Relaxed structures: Rb2LiBi

In Rb2LiBi, a fraction x of the Bi atoms was replaced by Sb. Every composition used one cell of 8 atoms with 2 of these sites, and the atoms and the lattice relaxed.

Rb2LiBi (Cmcm), relaxed in LDA (VASP):
{"group": "Cmcm", "cell": {"a": 10.864, "b": 8.68, "c": 6.384}, "sites": [["Bi", "4c", 0, 0.2512, 0.75], ["Li", "4a", 0, 0, 0], ["Rb", "8g", 0.1684, 0.3641, 0.25]]}

Rb2LiBi (Cmcm), relaxed in BEEF-vdW (VASP):
{"group": "Cmcm", "cell": {"a": 11.491, "b": 9.03, "c": 6.776}, "sites": [["Bi", "4c", 0, 0.2438, 0.75], ["Li", "4a", 0, 0, 0], ["Rb", "8g", 0.1695, 0.3609, 0.25]]}

Rb2LiBi (Cmcm), relaxed in HSEsol (our DFT code):
{"group": "Cmcm", "cell": {"a": 11.095, "b": 8.836, "c": 6.527}, "sites": [["Bi", "4c", 0, 0.2483, 0.75], ["Li", "4a", 0, 0, 0], ["Rb", "8g", 0.1682, 0.3638, 0.25]]}

Rb4Li2BiSb (Amm2), relaxed in PBEsol (our DFT code):
{"group": "Amm2", "cell": {"a": 6.477, "b": 11.024, "c": 8.765}, "sites": [["Bi", "2a", 0, 0, 0.7534], ["Li", "4c", 0.2541, 0, 0.0043], ["Rb", "4d", 0, 0.1669, 0.3604], ["Rb", "4e", 0.5, 0.1702, 0.6336], ["Sb", "2b", 0.5, 0, 0.2501]]}

Rb4Li2BiSb (Amm2), relaxed in r2SCAN (our DFT code):
{"group": "Amm2", "cell": {"a": 6.564, "b": 11.153, "c": 8.864}, "sites": [["Bi", "2a", 0, 0, 0.7573], ["Li", "4c", 0.2539, 0, 0.0042], ["Rb", "4d", 0, 0.1657, 0.3617], ["Rb", "4e", 0.5, 0.169, 0.6323], ["Sb", "2b", 0.5, 0, 0.2464]]}

Rb4Li2BiSb (Amm2), relaxed in LDA (VASP):
{"group": "Amm2", "cell": {"a": 6.335, "b": 10.793, "c": 8.619}, "sites": [["Bi", "2a", 0, 0, 0.752], ["Li", "4c", 0.2534, 0, 0.0037], ["Rb", "4d", 0, 0.1665, 0.3621], ["Rb", "4e", 0.5, 0.1696, 0.6327], ["Sb", "2b", 0.5, 0, 0.251]]}

Rb4Li2BiSb (Amm2), relaxed in BEEF-vdW (VASP):
{"group": "Amm2", "cell": {"a": 6.702, "b": 11.394, "c": 8.943}, "sites": [["Bi", "2a", 0, 0, 0.7596], ["Li", "4c", 0.2563, 0, 0.0023], ["Rb", "4d", 0, 0.167, 0.3597], ["Rb", "4e", 0.5, 0.1711, 0.6365], ["Sb", "2b", 0.5, 0, 0.2433]]}

Rb4Li2BiSb (Amm2), relaxed in HSEsol (our DFT code):
{"group": "Amm2", "cell": {"a": 6.472, "b": 11.013, "c": 8.766}, "sites": [["Bi", "2a", 0, 0, 0.7551], ["Li", "4c", 0.2539, 0, 0.0041], ["Rb", "4d", 0, 0.1662, 0.3615], ["Rb", "4e", 0.5, 0.1694, 0.6327], ["Sb", "2b", 0.5, 0, 0.2483]]}

Rb2LiSb (Cmcm), relaxed in HSE06 (our DFT code):
{"group": "Cmcm", "cell": {"a": 11.088, "b": 8.783, "c": 6.513}, "sites": [["Li", "4a", 0, 0, 0], ["Rb", "8g", 0.1677, 0.3638, 0.25], ["Sb", "4c", 0, 0.2427, 0.75]]}

Rb2LiSb (Cmcm), relaxed in LDA (VASP):
{"group": "Cmcm", "cell": {"a": 10.722, "b": 8.559, "c": 6.286}, "sites": [["Li", "4a", 0, 0, 0], ["Rb", "8g", 0.1678, 0.3651, 0.25], ["Sb", "4c", 0, 0.248, 0.75]]}

Rb2LiSb (Cmcm), relaxed in HSEsol (our DFT code):
{"group": "Cmcm", "cell": {"a": 10.931, "b": 8.699, "c": 6.417}, "sites": [["Li", "4a", 0, 0, 0], ["Rb", "8g", 0.1675, 0.3648, 0.25], ["Sb", "4c", 0, 0.245, 0.75]]}
